Relaxed structures from a DFT study of these cases:
- W on In's site with added H near the interface of amorphous Al2O3 on bixbyite In2O3(001)
- W on In's site near the interface of amorphous Al2O3 on bixbyite In2O3(001)

They can include metastable forms and reference structures, such as a clean host or a free molecule. Learned potentials proposed many of the starting structures, and made any amorphous part.

A periodic cell (Al44HIn47O138W, charge +4), relaxed in r2SCAN:
231
Lattice="10.1571 0 0 0 10.1571 0 0 0 26.5713" pbc="T T T"
O 9.618 3.131 0.021
O 6.574 3.962 0.157
O 1.987 4.557 0.21
O 3.886 9.391 0.341
In 2.667 7.686 0.848
In 0.087 4.946 0.941
In 0.208 9.771 1.034
In 7.896 2.64 1.134
In 2.715 2.783 1.119
In 5.27 5.354 1.103
In 7.573 7.7 1.104
In 5.287 0.51 1.241
O 1.17 6.367 2.11
O 9.322 1.175 2.158
O 4.196 3.991 2.216
O 6.305 9.049 2.179
O 3.971 6.736 2.273
O 1.703 9.094 2.398
O 3.669 1.3 2.53
O 8.788 4.098 2.482
O 6.734 6.265 2.486
O 9.038 8.602 2.486
O 1.427 3.545 2.649
O 6.515 1.68 2.68
In 2.639 5.194 3.226
In 7.824 0.069 3.312
In 10.007 2.648 3.613
In 0.484 7.697 3.57
In 5.465 7.66 3.575
In 4.893 2.657 3.698
In 2.633 0.118 3.884
In 7.781 5.189 3.969
O 3.984 8.684 4.702
O 1.353 1.655 4.813
O 6.41 3.667 4.818
O 9.123 6.751 4.772
O 3.638 4.13 4.906
O 1.736 6.296 4.855
O 6.769 9.149 4.929
O 8.75 1.221 4.958
O 6.315 6.422 5.25
O 1.25 9.038 5.205
O 4.105 1.36 5.298
O 9.201 3.982 5.266
In 0.214 0.428 6.147
In 7.746 2.68 6.108
In 2.68 7.715 6.143
In 7.809 7.743 6.089
In 5.145 9.924 6.058
In 2.654 2.707 6.172
In 5.192 4.878 6.192
In 0.171 5.544 6.159
O 6.548 0.979 7.161
O 1.236 4.02 7.22
O 4.104 6.431 7.215
O 9.092 9.23 7.227
O 8.696 6.401 7.525
O 3.726 9.205 7.524
O 1.64 1.275 7.581
O 6.806 3.942 7.573
O 1.338 6.807 7.619
O 4.002 3.655 7.672
O 9.035 1.568 7.881
O 6.657 8.763 7.993
W 7.82 0.294 8.424
In 2.659 5.236 8.425
H 6.925 8.046 8.639
In 9.969 7.755 8.724
In 0.552 2.741 8.829
In 4.675 7.768 8.822
In 5.489 2.837 8.89
In 2.657 0.191 9.09
In 7.77 5.241 9.059
O 7.009 1.331 9.71
O 6.416 6.905 9.736
O 8.504 9.36 9.767
O 9.116 3.695 9.856
O 1.205 8.831 9.861
O 4.095 1.716 9.973
O 1.718 4.162 10
O 3.581 6.367 10.004
O 6.371 4.134 10.327
O 9.144 6.5 10.284
O 3.974 9.161 10.329
O 1.314 1.41 10.372
In 0.135 4.95 11.323
In 2.599 7.826 11.349
In 2.674 2.76 11.412
In 7.805 2.816 11.357
In 5.203 5.653 11.355
In 7.701 7.773 11.35
In 0.205 10.085 11.416
In 4.988 0.478 11.529
O 4.129 4.079 12.223
O 6.271 9.159 12.181
O 1.191 6.493 12.305
O 9.169 1.441 12.354
O 6.367 1.829 12.509
O 9.102 8.806 12.538
O 6.761 6.379 12.611
O 1.735 9.264 12.638
O 8.746 4.215 12.652
O 3.997 6.909 12.708
O 1.337 3.743 12.764
O 3.561 1.384 12.89
In 7.663 0.166 13.412
In 2.655 5.367 13.502
In 4.921 2.83 13.877
In 0.42 7.773 13.897
In 9.977 2.835 13.971
In 5.436 7.761 14.031
In 7.861 5.376 14.215
In 2.458 0.179 14.367
O 6.949 8.997 14.84
O 3.809 4.349 14.869
O 8.871 7.065 14.871
O 4.107 9.132 14.978
O 5.774 1.293 15.117
O 6.705 3.609 15.057
O 1.903 6.611 15.096
O 8.632 1.197 15.151
O 1.036 1.648 15.155
O 0.865 9.265 15.244
O 6.063 6.139 15.276
O 9.329 4.245 15.377
Al 7.212 2.037 15.782
Al 7.983 8.162 15.948
Al 4.741 0.229 16.058
Al 10.035 0.315 16.114
O 3.31 1.247 16.276
Al 6.07 4.738 16.309
O 1.613 3.973 16.464
Al 3.207 4.74 16.469
Al 1.867 2.156 16.792
Al 0.021 4.776 16.817
Al 1.751 7.149 16.784
O 9.085 9.133 16.945
O 4.714 3.977 17.187
O 0.15 6.492 17.279
O 7.028 7.611 17.311
O 7.517 4.87 17.397
O 7.314 2.102 17.529
O 3.08 6.146 17.548
O 5.658 9.994 17.474
O 0.579 1.142 17.577
O 1.466 8.534 17.882
Al 9.842 8.16 18.322
O 9.794 3.944 18.416
Al 7.482 6.323 18.39
Al 5.876 8.435 18.435
O 2.438 2.852 18.511
Al 8.028 3.454 18.477
Al 6.537 0.857 18.695
Al 4.181 3.173 18.677
O 4.188 8.194 18.855
O 5.94 6.467 19.201
Al 2.586 8.752 19.225
Al 0.735 0.722 19.315
Al 3.858 6.41 19.323
O 5.003 1.759 19.387
O 8.776 6.991 19.413
Al 1.113 3.588 19.521
O 6.842 9.415 19.536
O 9.765 9.507 19.621
O 2.437 0.262 19.744
O 6.878 3.901 19.705
O 4.214 4.568 19.729
O 7.719 1.463 19.985
O 2.209 7.234 20.038
O 0.304 2.177 20.248
Al 5.92 5.271 20.613
Al 8.229 9.864 20.646
O 1.845 4.715 20.671
Al 3.958 0.973 20.79
Al 6.529 2.551 20.934
O 4.415 6.372 21.178
Al 8.513 6.833 21.227
Al 1.558 6.335 21.401
O 3.112 2.405 21.535
Al 3.645 4.195 21.529
O 5.589 1.192 21.736
Al 9.364 2.287 21.692
O 7.277 5.716 21.681
O 5.463 3.919 21.799
O 7.859 8.411 21.781
O 3.748 9.481 21.765
O 10.015 6.176 21.929
O 9.159 0.541 22.03
O 7.824 2.986 22.08
Al 4.026 7.727 22.212
O 0.265 3.393 22.621
O 2.373 7.29 22.709
O 1.48 0.926 22.969
Al 1.942 2.785 22.965
Al 6.932 4.214 23.08
O 2.876 4.425 23.131
Al 2.933 10.129 23.188
Al 6.941 8.304 23.339
Al 10.153 0.027 23.394
Al 9.968 4.99 23.352
Al 5.727 1.162 23.484
O 5.225 7.745 23.524
O 0.129 8.519 23.924
O 6.891 10.006 24.005
O 4.098 0.898 24.12
O 8.442 4.687 24.119
O 6.194 2.699 24.171
O 6.113 5.365 24.161
O 7.961 7.373 24.412
Al 1.759 7.609 24.433
O 0.895 5.84 24.494
O 2.536 9.25 24.612
O 1.739 2.985 24.743
O 9.487 0.985 24.794
Al 4.879 6.39 24.878
Al 2.456 4.776 25.029
Al 7.511 5.79 25.216
O 3.159 6.749 25.323
Al 7.918 0.31 25.388
Al 9.465 7.746 25.37
Al 0.472 2.143 25.597
Al 5.355 3.201 25.627
O 4.25 4.593 25.631
Al 3.236 0.384 25.732
O 6.073 6.749 26.276
O 0.881 8.025 26.313
O 8.618 9.103 26.322
O 4.259 1.927 26.44
O 8.807 6.305 26.51
O 1.594 1.053 26.566
O 6.957 1.115 26.566

A periodic cell (Al44HIn47O138W, charge +4), relaxed in r2SCAN:
231
Lattice="10.1571 0 0 0 10.1571 0 0 0 26.5713" pbc="T T T"
O 9.618 3.141 0.022
O 6.572 3.975 0.154
O 1.985 4.574 0.208
O 3.885 9.403 0.342
In 2.663 7.701 0.847
In 0.086 4.959 0.942
In 0.207 9.784 1.042
In 7.894 2.652 1.131
In 2.71 2.799 1.114
In 5.268 5.37 1.103
In 7.569 7.713 1.106
In 5.285 0.526 1.238
O 1.16 6.385 2.117
O 9.318 1.191 2.16
O 4.186 4.01 2.208
O 6.302 9.067 2.188
O 3.964 6.755 2.273
O 1.702 9.11 2.411
O 3.665 1.318 2.518
O 8.779 4.117 2.479
O 6.725 6.287 2.485
O 9.035 8.617 2.491
O 1.416 3.571 2.641
O 6.514 1.696 2.678
In 2.632 5.216 3.226
In 7.822 0.086 3.316
In 9.996 2.678 3.61
In 0.479 7.716 3.58
In 5.444 7.688 3.574
In 4.886 2.675 3.686
In 2.652 0.131 3.887
In 7.773 5.207 3.965
O 3.994 8.719 4.728
O 1.362 1.689 4.79
O 6.395 3.695 4.795
O 9.107 6.778 4.79
O 3.634 4.158 4.892
O 1.733 6.325 4.865
O 8.754 1.253 4.953
O 6.779 9.199 4.96
O 6.288 6.446 5.226
O 1.231 9.054 5.223
O 4.082 1.371 5.279
O 9.181 4.007 5.279
In 0.223 0.475 6.105
In 7.696 2.688 6.099
In 7.749 7.741 6.09
In 5.154 9.983 6.118
In 2.659 2.736 6.154
In 5.184 4.901 6.187
In 0.165 5.569 6.162
In 2.686 7.744 6.163
O 6.416 1.22 7.222
O 1.253 4.045 7.215
O 4.118 6.455 7.218
O 9.002 9.442 7.237
O 6.804 4.055 7.54
O 8.68 6.51 7.548
O 3.696 9.204 7.538
O 1.608 1.272 7.573
O 1.323 6.814 7.626
O 3.995 3.656 7.657
O 6.485 8.908 7.888
O 8.859 1.725 7.983
W 7.666 0.057 8.428
In 2.688 5.26 8.424
H 8.561 2.439 8.612
In 0.663 2.75 8.834
In 5.523 2.739 8.772
In 9.976 7.7 8.801
In 4.782 7.774 8.826
In 2.667 0.169 9.088
In 7.717 5.268 9.062
O 7.001 1.194 9.741
O 9.084 3.611 9.757
O 6.377 6.82 9.835
O 8.474 9.235 9.765
O 4.097 1.704 9.947
O 1.191 8.83 9.871
O 1.734 4.175 10.012
O 3.589 6.382 9.987
O 6.362 4.035 10.285
O 9.139 6.419 10.307
O 3.992 9.146 10.327
O 1.337 1.395 10.378
In 7.787 2.774 11.34
In 0.146 4.914 11.337
In 5.216 5.606 11.333
In 2.632 7.805 11.349
In 2.71 2.737 11.412
In 7.681 7.729 11.367
In 0.224 10.069 11.436
In 5.013 0.466 11.502
O 4.143 4.057 12.23
O 6.267 9.128 12.192
O 9.171 1.413 12.343
O 1.204 6.471 12.3
O 6.375 1.797 12.523
O 9.107 8.773 12.529
O 8.75 4.172 12.626
O 6.765 6.328 12.633
O 1.752 9.238 12.637
O 4.012 6.876 12.706
O 1.349 3.711 12.758
O 3.578 1.357 12.886
In 7.666 0.134 13.412
In 2.669 5.346 13.499
In 4.928 2.801 13.885
In 0.429 7.746 13.893
In 9.982 2.804 13.962
In 5.441 7.732 14.034
In 7.868 5.347 14.213
In 2.473 0.155 14.366
O 6.956 8.971 14.843
O 3.812 4.322 14.869
O 8.88 7.038 14.869
O 4.113 9.104 14.989
O 8.641 1.177 15.146
O 5.782 1.27 15.125
O 6.714 3.588 15.059
O 1.913 6.586 15.097
O 1.046 1.626 15.15
O 0.874 9.244 15.237
O 6.071 6.121 15.289
O 9.342 4.225 15.362
Al 7.221 2.015 15.783
Al 7.993 8.136 15.947
Al 4.748 0.205 16.063
Al 10.045 0.294 16.11
O 3.317 1.226 16.276
Al 6.079 4.718 16.313
O 1.619 3.956 16.462
Al 3.212 4.726 16.467
Al 1.874 2.14 16.789
Al 0.025 4.759 16.81
Al 1.755 7.132 16.783
O 9.095 9.115 16.94
O 4.719 3.964 17.188
O 0.155 6.474 17.276
O 7.042 7.598 17.316
O 7.528 4.852 17.398
O 7.321 2.086 17.53
O 3.083 6.13 17.549
O 5.664 9.977 17.48
O 0.585 1.127 17.573
O 1.471 8.519 17.879
Al 9.847 8.149 18.322
O 9.799 3.928 18.411
Al 7.492 6.306 18.391
Al 5.886 8.419 18.44
O 2.443 2.839 18.511
Al 8.034 3.436 18.48
Al 6.54 0.845 18.697
Al 4.185 3.163 18.678
O 4.194 8.181 18.855
O 5.951 6.46 19.204
Al 2.592 8.743 19.22
Al 0.74 0.714 19.313
Al 3.857 6.4 19.322
O 5.007 1.751 19.387
O 8.784 6.98 19.416
Al 1.118 3.58 19.517
O 6.847 9.406 19.541
O 9.769 9.499 19.62
O 2.441 0.253 19.741
O 6.885 3.895 19.706
O 4.218 4.561 19.728
O 7.724 1.459 19.985
O 2.213 7.228 20.038
O 0.309 2.17 20.248
Al 5.924 5.266 20.613
Al 8.236 9.858 20.647
O 1.848 4.709 20.666
Al 3.961 0.969 20.79
Al 6.533 2.547 20.935
O 4.417 6.366 21.178
Al 8.517 6.828 21.229
Al 1.562 6.329 21.401
O 3.116 2.402 21.535
Al 3.649 4.192 21.527
O 5.592 1.19 21.737
Al 9.368 2.285 21.691
O 7.281 5.711 21.683
O 5.466 3.916 21.8
O 7.865 8.406 21.784
O 3.75 9.48 21.766
O 10.019 6.173 21.93
O 9.163 0.538 22.03
O 7.827 2.982 22.083
Al 4.027 7.725 22.208
O 0.266 3.393 22.62
O 2.374 7.291 22.707
O 1.482 0.929 22.972
Al 1.944 2.787 22.964
Al 6.935 4.215 23.081
O 2.875 4.428 23.126
Al 2.935 10.13 23.188
Al 6.943 8.306 23.34
Al 10.155 0.03 23.397
Al 9.969 4.991 23.353
Al 5.727 1.165 23.485
O 5.226 7.747 23.52
O 0.129 8.522 23.928
O 6.891 10.008 24.005
O 4.098 0.901 24.12
O 8.444 4.689 24.122
O 6.195 2.703 24.172
O 6.115 5.368 24.162
O 7.961 7.377 24.415
Al 1.759 7.614 24.429
O 0.896 5.845 24.494
O 2.534 9.256 24.613
O 1.738 2.992 24.744
O 9.486 0.991 24.795
Al 4.879 6.394 24.876
Al 2.455 4.785 25.027
Al 7.512 5.793 25.218
O 3.159 6.758 25.322
Al 7.917 0.317 25.388
Al 9.463 7.754 25.375
Al 0.469 2.151 25.597
Al 5.354 3.213 25.623
O 4.247 4.603 25.625
Al 3.234 0.394 25.731
O 6.07 6.76 26.275
O 0.877 8.037 26.32
O 8.615 9.111 26.325
O 4.256 1.94 26.436
O 8.805 6.314 26.514
O 1.591 1.063 26.566
O 6.957 1.124 26.565

A periodic cell (Al44HIn47O138W, charge +4), relaxed in r2SCAN:
231
Lattice="10.1571 0 0 0 10.1571 0 0 0 26.5713" pbc="T T T"
O 9.615 3.151 0.018
O 6.579 3.988 0.149
O 1.986 4.566 0.21
O 3.889 9.409 0.34
In 2.668 7.711 0.866
In 0.092 4.956 0.962
In 7.895 2.659 1.137
In 2.715 2.797 1.133
In 5.284 5.379 1.121
In 7.583 7.717 1.116
In 0.214 9.789 1.053
In 5.286 0.53 1.246
O 1.174 6.394 2.116
O 9.32 1.197 2.155
O 4.198 4.01 2.21
O 6.312 9.072 2.18
O 3.98 6.763 2.283
O 1.713 9.118 2.417
O 3.666 1.319 2.532
O 8.785 4.119 2.483
O 6.738 6.293 2.492
O 9.049 8.623 2.489
O 1.416 3.574 2.65
O 6.513 1.702 2.671
In 2.643 5.219 3.229
In 7.825 0.091 3.319
In 9.999 2.667 3.624
In 0.492 7.722 3.591
In 5.468 7.705 3.592
In 4.894 2.677 3.702
In 2.649 0.14 3.917
In 7.785 5.21 3.978
O 4.013 8.732 4.741
O 1.34 1.672 4.817
O 6.409 3.696 4.805
O 9.122 6.775 4.783
O 3.633 4.156 4.891
O 1.752 6.329 4.864
O 6.786 9.2 4.947
O 8.739 1.242 4.952
O 6.315 6.462 5.237
O 1.25 9.059 5.23
O 4.087 1.376 5.297
O 9.195 3.994 5.273
In 0.174 0.44 6.148
In 7.725 2.698 6.13
In 7.789 7.757 6.116
In 5.196 10.001 6.129
In 2.642 2.734 6.161
In 5.189 4.922 6.171
In 0.179 5.559 6.152
In 2.712 7.75 6.161
O 6.41 1.283 7.242
O 1.231 4.035 7.222
O 4.151 6.478 7.233
O 9.081 9.206 7.243
O 6.802 4.085 7.528
O 8.717 6.409 7.524
O 1.598 1.28 7.574
O 3.991 3.692 7.635
O 1.366 6.812 7.614
O 3.733 9.224 7.552
O 8.921 1.519 7.879
O 6.579 8.978 7.877
In 2.692 5.265 8.423
W 7.741 0.18 8.455
In 5.532 2.775 8.716
In 9.986 7.756 8.684
In 0.518 2.731 8.791
In 4.838 7.815 8.807
In 7.755 5.249 9.036
In 2.645 0.188 9.061
O 6.895 1.183 9.791
O 9.109 3.682 9.839
O 6.419 6.834 9.839
O 8.573 9.387 9.813
O 4.038 1.794 9.88
O 1.216 8.823 9.851
O 1.716 4.171 9.979
O 3.623 6.415 9.995
O 6.362 4.037 10.288
O 9.203 6.473 10.26
O 4.011 9.202 10.338
O 1.292 1.412 10.361
In 7.801 2.78 11.312
In 0.15 4.925 11.298
In 5.236 5.618 11.316
In 7.8 7.662 11.329
In 2.611 7.838 11.303
In 5.024 0.641 11.351
In 2.667 2.776 11.362
In 0.18 10.075 11.372
O 6.236 9.131 11.928
H 5.519 8.478 11.992
O 4.134 4.085 12.225
O 1.213 6.486 12.29
O 9.16 1.425 12.356
O 6.399 1.754 12.534
O 9.059 8.812 12.546
O 8.737 4.197 12.627
O 1.708 9.251 12.62
O 6.752 6.389 12.651
O 4.049 6.969 12.705
O 3.579 1.383 12.847
O 1.344 3.735 12.752
In 7.675 0.151 13.43
In 2.665 5.362 13.469
In 4.904 2.802 13.882
In 9.973 2.832 13.941
In 0.437 7.765 13.883
In 7.862 5.354 14.205
In 2.446 0.189 14.324
In 5.291 7.615 14.292
O 6.904 8.907 14.751
O 3.808 4.351 14.856
O 8.882 7.047 14.858
O 5.761 1.247 15.116
O 1.015 1.644 15.141
O 6.703 3.563 15.054
O 1.941 6.62 15.079
O 4.045 9.107 15.062
O 8.612 1.144 15.157
O 0.871 9.263 15.227
O 9.321 4.225 15.365
O 6.071 6.056 15.355
Al 7.2 1.993 15.783
Al 7.981 8.151 15.916
Al 4.702 0.236 16.09
Al 10.04 0.3 16.105
O 3.292 1.275 16.249
O 1.605 3.971 16.45
Al 6.096 4.644 16.358
Al 3.207 4.722 16.462
Al 1.845 2.162 16.785
Al 0.005 4.758 16.815
Al 1.753 7.134 16.774
O 9.079 9.119 16.918
O 4.699 3.931 17.186
O 0.151 6.476 17.259
O 7.029 7.609 17.288
O 7.541 4.838 17.414
O 7.294 2.095 17.524
O 3.086 6.133 17.535
O 5.652 9.98 17.473
O 0.571 1.134 17.568
O 1.461 8.521 17.87
Al 9.838 8.158 18.311
O 9.796 3.926 18.418
Al 7.491 6.315 18.373
Al 5.879 8.417 18.445
O 2.421 2.849 18.506
Al 8.036 3.411 18.512
Al 6.519 0.852 18.699
Al 4.161 3.161 18.691
O 4.182 8.187 18.842
O 5.952 6.473 19.187
Al 2.58 8.748 19.218
Al 0.732 0.723 19.313
Al 3.844 6.408 19.323
O 4.983 1.742 19.378
O 8.779 6.994 19.398
Al 1.11 3.588 19.53
O 6.84 9.417 19.535
O 9.757 9.51 19.605
O 2.43 0.257 19.734
O 6.863 3.899 19.704
O 4.211 4.571 19.723
O 7.716 1.481 19.963
O 2.202 7.23 20.03
O 0.299 2.175 20.251
Al 5.921 5.281 20.61
Al 8.231 9.868 20.646
O 1.847 4.72 20.665
Al 3.958 0.97 20.795
Al 6.531 2.562 20.944
O 4.42 6.388 21.165
Al 8.518 6.839 21.222
Al 1.562 6.338 21.408
O 3.113 2.409 21.524
Al 3.647 4.194 21.529
O 5.595 1.2 21.734
Al 9.374 2.293 21.707
O 7.283 5.72 21.667
O 5.463 3.929 21.798
O 7.862 8.416 21.776
O 3.747 9.489 21.762
O 10.017 6.183 21.925
O 9.159 0.545 22.025
O 7.83 2.993 22.079
Al 4.032 7.734 22.215
O 0.271 3.407 22.618
O 2.378 7.302 22.707
O 1.48 0.935 22.959
Al 1.946 2.793 22.968
Al 6.935 4.221 23.09
O 2.876 4.432 23.122
Al 2.932 10.137 23.189
Al 6.947 8.313 23.344
Al 10.154 0.035 23.398
Al 9.97 5.002 23.357
Al 5.729 1.172 23.488
O 5.231 7.757 23.521
O 0.131 8.528 23.925
O 6.897 10.018 24.002
O 4.096 0.913 24.113
O 8.444 4.696 24.12
O 6.191 2.715 24.167
O 6.12 5.384 24.155
O 7.968 7.383 24.413
Al 1.763 7.622 24.442
O 0.904 5.849 24.489
O 2.536 9.265 24.613
O 1.739 2.994 24.741
O 9.488 1.003 24.788
Al 4.88 6.392 24.887
Al 2.458 4.788 25.036
Al 7.513 5.8 25.226
O 3.162 6.763 25.324
Al 7.921 0.327 25.392
Al 9.467 7.763 25.38
Al 0.472 2.159 25.604
Al 5.356 3.216 25.631
O 4.252 4.607 25.617
Al 3.235 0.403 25.736
O 6.077 6.761 26.277
O 0.888 8.041 26.313
O 8.621 9.122 26.325
O 4.255 1.944 26.436
O 8.813 6.321 26.513
O 1.592 1.067 26.567
O 6.951 1.14 26.555

A periodic cell (Al44HIn47O138W, charge +3, net moment 1 μB), relaxed in r2SCAN:
231
Lattice="10.1571 0 0 0 10.1571 0 0 0 26.5713" pbc="T T T"
O 9.607 3.156 0.016
O 6.572 3.99 0.151
O 1.978 4.554 0.206
O 3.886 9.41 0.339
In 2.663 7.714 0.884
In 0.094 4.949 0.985
In 7.891 2.66 1.146
In 2.713 2.798 1.148
In 5.291 5.383 1.142
In 7.588 7.716 1.127
In 0.212 9.792 1.064
In 5.281 0.53 1.252
O 1.18 6.399 2.119
O 9.315 1.201 2.15
O 4.195 4.01 2.214
O 6.313 9.072 2.172
O 3.984 6.764 2.291
O 1.716 9.121 2.416
O 3.659 1.321 2.532
O 8.778 4.122 2.487
O 6.744 6.295 2.499
O 9.054 8.626 2.487
O 1.402 3.588 2.648
O 6.507 1.702 2.666
In 7.823 0.093 3.328
In 2.644 5.222 3.251
In 9.994 2.67 3.642
In 0.492 7.724 3.608
In 5.478 7.713 3.613
In 4.893 2.675 3.717
In 2.652 0.14 3.935
In 7.784 5.212 4
O 4.013 8.729 4.748
O 1.337 1.677 4.821
O 6.411 3.694 4.804
O 9.117 6.779 4.784
O 8.742 1.25 4.939
O 3.635 4.152 4.895
O 1.746 6.331 4.871
O 6.779 9.192 4.928
O 6.318 6.461 5.242
O 1.255 9.068 5.221
O 4.079 1.364 5.29
O 9.193 3.996 5.278
In 7.725 2.691 6.15
In 7.786 7.768 6.139
In 5.207 10.001 6.149
In 0.166 0.442 6.161
In 2.645 2.728 6.179
In 5.194 4.919 6.188
In 0.168 5.566 6.176
In 2.704 7.756 6.179
O 6.394 1.309 7.205
O 1.23 4.033 7.224
O 4.145 6.477 7.23
O 9.098 9.184 7.201
O 6.801 4.101 7.527
O 8.716 6.395 7.526
O 3.718 9.225 7.55
O 1.61 1.277 7.571
O 3.994 3.692 7.64
O 1.357 6.814 7.623
O 8.944 1.536 7.888
O 6.549 8.958 7.872
W 7.744 0.178 8.427
In 2.688 5.264 8.431
In 5.542 2.755 8.718
In 9.972 7.78 8.7
In 0.509 2.719 8.79
In 4.85 7.819 8.8
In 7.758 5.246 9.042
In 2.65 0.186 9.071
O 6.832 1.229 9.792
O 9.11 3.68 9.842
O 6.421 6.829 9.841
O 8.642 9.295 9.8
O 3.994 1.801 9.883
O 1.273 8.806 9.856
O 1.713 4.163 9.983
O 3.631 6.411 9.992
O 6.362 4.048 10.294
O 9.209 6.45 10.271
O 4.046 9.2 10.342
O 1.267 1.401 10.361
In 5.076 0.665 11.298
In 7.797 2.754 11.28
In 0.147 4.916 11.298
In 5.247 5.615 11.309
In 7.809 7.691 11.288
In 2.623 7.84 11.298
In 0.151 10.043 11.329
In 2.658 2.756 11.361
H 5.493 8.5 11.909
O 6.232 9.131 11.95
O 4.134 4.08 12.219
O 1.219 6.477 12.297
O 9.162 1.41 12.352
O 6.41 1.758 12.552
O 8.731 4.174 12.628
O 9.057 8.802 12.568
O 1.689 9.242 12.622
O 6.761 6.415 12.651
O 4.047 6.961 12.698
O 3.595 1.372 12.841
O 1.346 3.724 12.758
In 7.687 0.154 13.427
In 2.678 5.352 13.45
In 4.911 2.794 13.865
In 9.97 2.818 13.929
In 0.442 7.763 13.872
In 7.87 5.354 14.187
In 5.336 7.63 14.229
In 2.461 0.175 14.3
O 3.826 4.355 14.849
O 6.922 8.923 14.763
O 8.896 7.038 14.87
O 4.066 9.101 15.046
O 5.769 1.256 15.129
O 1.024 1.624 15.132
O 6.708 3.569 15.053
O 1.952 6.579 15.094
O 8.625 1.144 15.165
O 6.084 6.078 15.345
O 0.913 9.226 15.26
O 9.327 4.218 15.365
Al 7.211 2 15.782
Al 7.988 8.146 15.915
Al 4.71 0.231 16.08
Al 10.06 0.289 16.098
O 3.3 1.266 16.258
Al 6.083 4.659 16.333
Al 3.199 4.759 16.436
O 1.615 3.967 16.45
Al 1.854 2.158 16.773
Al 0.02 4.768 16.8
Al 1.751 7.162 16.762
O 9.088 9.116 16.918
O 4.69 3.957 17.181
O 0.158 6.485 17.263
O 7.031 7.619 17.294
O 7.526 4.849 17.406
O 7.301 2.097 17.529
O 3.08 6.151 17.541
O 5.647 9.985 17.479
O 0.577 1.133 17.563
O 1.461 8.529 17.888
Al 9.839 8.156 18.311
O 9.794 3.938 18.407
Al 7.485 6.321 18.37
Al 5.876 8.423 18.442
O 2.417 2.842 18.51
Al 8.032 3.434 18.49
Al 6.521 0.856 18.699
Al 4.156 3.169 18.675
O 4.182 8.192 18.856
O 5.948 6.475 19.189
Al 2.58 8.75 19.231
Al 0.731 0.724 19.305
Al 3.839 6.409 19.32
O 4.986 1.755 19.381
O 8.775 6.992 19.401
Al 1.105 3.59 19.518
O 6.838 9.416 19.537
O 9.754 9.511 19.607
O 2.428 0.261 19.742
O 6.872 3.9 19.704
O 4.209 4.572 19.72
O 7.71 1.47 19.979
O 2.202 7.233 20.043
O 0.29 2.178 20.241
Al 5.919 5.28 20.607
Al 8.228 9.867 20.647
O 1.84 4.721 20.657
Al 3.954 0.975 20.793
Al 6.525 2.561 20.939
O 4.415 6.383 21.168
Al 8.514 6.838 21.223
Al 1.562 6.334 21.416
O 3.108 2.411 21.524
Al 3.643 4.196 21.523
O 5.586 1.202 21.737
Al 9.363 2.291 21.697
O 7.279 5.719 21.667
O 5.459 3.928 21.794
O 7.859 8.414 21.779
O 3.744 9.488 21.763
O 10.014 6.182 21.927
O 9.158 0.544 22.027
O 7.821 2.99 22.082
Al 4.028 7.732 22.218
O 0.261 3.406 22.609
O 2.374 7.303 22.714
O 1.478 0.934 22.955
Al 1.936 2.795 22.961
Al 6.93 4.22 23.091
O 2.863 4.437 23.111
Al 2.93 10.138 23.19
Al 6.943 8.313 23.348
Al 10.152 0.038 23.401
Al 9.966 5 23.358
Al 5.726 1.174 23.49
O 5.227 7.757 23.523
O 0.126 8.53 23.927
O 6.896 10.02 24.003
O 4.094 0.912 24.115
O 8.439 4.696 24.12
O 6.184 2.718 24.168
O 6.119 5.388 24.153
O 7.965 7.382 24.416
O 0.901 5.847 24.487
Al 1.76 7.624 24.453
O 2.531 9.269 24.614
O 1.729 2.995 24.731
O 9.486 1.007 24.788
Al 4.874 6.382 24.896
Al 2.451 4.787 25.036
Al 7.51 5.8 25.232
O 3.158 6.762 25.328
Al 7.919 0.329 25.396
Al 9.463 7.765 25.386
Al 0.469 2.164 25.609
Al 5.35 3.215 25.637
O 4.245 4.605 25.604
Al 3.231 0.406 25.74
O 6.074 6.755 26.279
O 0.889 8.039 26.309
O 8.619 9.124 26.326
O 4.249 1.946 26.437
O 6.944 1.148 26.549
O 8.812 6.322 26.516
O 1.589 1.07 26.566
